Relaxed structures from a DFT study of the aqueous cleavage of the Sc-N bond of Sc(OH)2(H2O)-NHSc(OH)2(H2O) (a cluster model of ScN) by F⁻; 3 further explicit waters

They can include metastable forms and fragments. Learned potentials proposed many of the starting structures.

The reactants' complex (1 F, 15 H, 1 N, 9 O and 2 Sc atoms, charge -1, singlet), relaxed in B3LYP-D4 in a continuum of water:
28
pbc="F F F"
O -0.572 -2.248 -0.006
Sc -1.476 -0.756 1.041
O -2.887 -1.166 2.385
O 0.018 -1.241 2.684
N -0.306 1.135 1.116
Sc 1.68 0.896 0.306
O 2.899 2.402 0.647
O 2.281 -0.31 1.813
O 1.475 -0.879 -0.944
F 0.769 0.005 -3.253
O 1.102 1.863 -1.616
O -2.597 -0.136 -0.51
O -1.824 -0.634 -3.071
H -1.037 -2.586 -0.785
H -3.821 -1.154 2.137
H 0.079 -2.176 2.931
H 0.955 -0.947 2.426
H -0.816 1.878 0.629
H 3.084 3.122 0.029
H 2.869 0.013 2.51
H -0.237 1.44 2.092
H 1.228 -0.662 -1.89
H 1.609 2.615 -1.954
H 0.736 -1.483 -0.604
H -3.202 0.617 -0.461
H -2.091 -0.432 -2.136
H 0.954 1.215 -2.385
H -0.87 -0.391 -3.13

The products' complex (1 F, 15 H, 1 N, 9 O and 2 Sc atoms, charge -1, singlet), relaxed in B3LYP-D4 in a continuum of water:
28
pbc="F F F"
O -1.927 2.2 2.604
Sc -1.014 0.982 1.349
O -0.716 -0.868 2.246
O -2.4 0.09 0.135
N -0.696 2.269 -0.549
Sc 1.388 -1.338 -1.173
O 0.102 -2.274 0.311
O 1.355 0.522 -1.88
O 2.959 -2.41 -1.685
F 0.106 -2.045 -2.507
O 2.348 -0.53 0.634
O 1.01 1.353 1.655
O -2.13 -0.443 -2.486
H -2.889 2.249 2.7
H -0.075 -0.898 2.971
H -0.044 1.728 -1.14
H -2.822 -0.699 0.505
H -1.543 2.432 -1.097
H -0.225 -1.729 1.141
H 2.079 1.119 -1.645
H -0.264 3.181 -0.386
H -2.224 -0.241 -1.514
H 2.572 -1.152 1.342
H 3.857 -2.179 -1.41
H 1.828 0.257 1.082
H 1.38 2.199 1.365
H -0.67 -2.749 -0.03
H -1.346 -1.027 -2.54

An intermediate (1 F, 15 H, 1 N, 9 O and 2 Sc atoms, charge -1, singlet), relaxed in B3LYP-D4 in a continuum of water:
28
pbc="F F F"
O 0.7 -0.435 2.349
Sc 0.78 -1.587 0.663
O 1.879 -3.253 0.542
O -1.038 -2.423 1.049
N 0.113 -0.56 -1.126
Sc -0.039 1.713 -1.109
O 2.017 1.783 -0.922
O -0.118 1.727 1.17
O -2.254 1.313 -0.771
F -0.4 3.661 -0.907
O -0.258 1.808 -3.106
O 2.658 -0.453 0.147
O -2.832 -0.499 1.088
H 0.081 -0.698 3.044
H 1.516 -4.101 0.832
H 0.202 0.922 1.701
H -1.359 -3.167 0.52
H -0.776 -0.945 -1.455
H 2.53 1.943 -1.726
H 0.311 2.501 1.562
H 0.778 -0.74 -1.886
H -2.476 0.626 -0.075
H -0.166 1.005 -3.635
H -2.736 1.047 -1.568
H 3.319 -0.321 0.842
H 2.473 0.469 -0.272
H -2.154 -1.249 1.086
H -2.751 -0.088 1.962

A reactant or product on its own (9 H, 1 N, 6 O and 2 Sc atoms, singlet), relaxed in B3LYP-D4 in a continuum of water:
18
pbc="F F F"
O 0.676 -2.477 -1.333
Sc -0.095 -1.773 0.285
O -0.111 -2.988 1.796
O -2.043 -0.98 -0.039
N 0.978 0.025 0.777
Sc 0.235 1.814 -0.232
O 0.861 1.651 -2.075
O -1.761 1.523 -0.193
O 0.796 3.4 0.752
H 1.103 -3.301 -1.598
H 0.309 -3.852 1.901
H -2.039 0.06 -0.121
H -2.617 -1.335 -0.735
H 1.97 -0.083 0.538
H 1.646 2.041 -2.483
H -2.345 2.032 0.388
H 0.958 0.181 1.791
H 1.479 4.062 0.579

A reactant or product on its own (6 H, 1 N, 3 O and 1 Sc atoms, singlet), relaxed in B3LYP-D4 in a continuum of water:
11
pbc="F F F"
N -0.78 1.318 0.702
Sc 0.27 -0.458 -0.233
O -1.012 -1.169 -1.525
O 1.87 0.313 -1.046
O 0.634 -1.677 1.251
H -0.207 1.776 1.418
H -1.009 2.039 0.01
H -1.057 -1.017 -2.479
H 2.789 0.302 -0.745
H -1.662 1.061 1.157
H 0.164 -2.487 1.492

A reactant or product on its own (1 F, 4 H, 3 O and 1 Sc atoms, singlet), relaxed in B3LYP-D4 in a continuum of water:
9
pbc="F F F"
O 0.117 1.866 -0.594
Sc 0.165 0.217 0.423
O 1.943 -0.564 0.507
O -1.06 -1.19 -0.674
F -0.527 0.415 2.2
H -0.338 2.695 -0.391
H 2.713 -0.322 -0.026
H -1.961 -0.973 -0.966
H -1.051 -2.143 -0.48
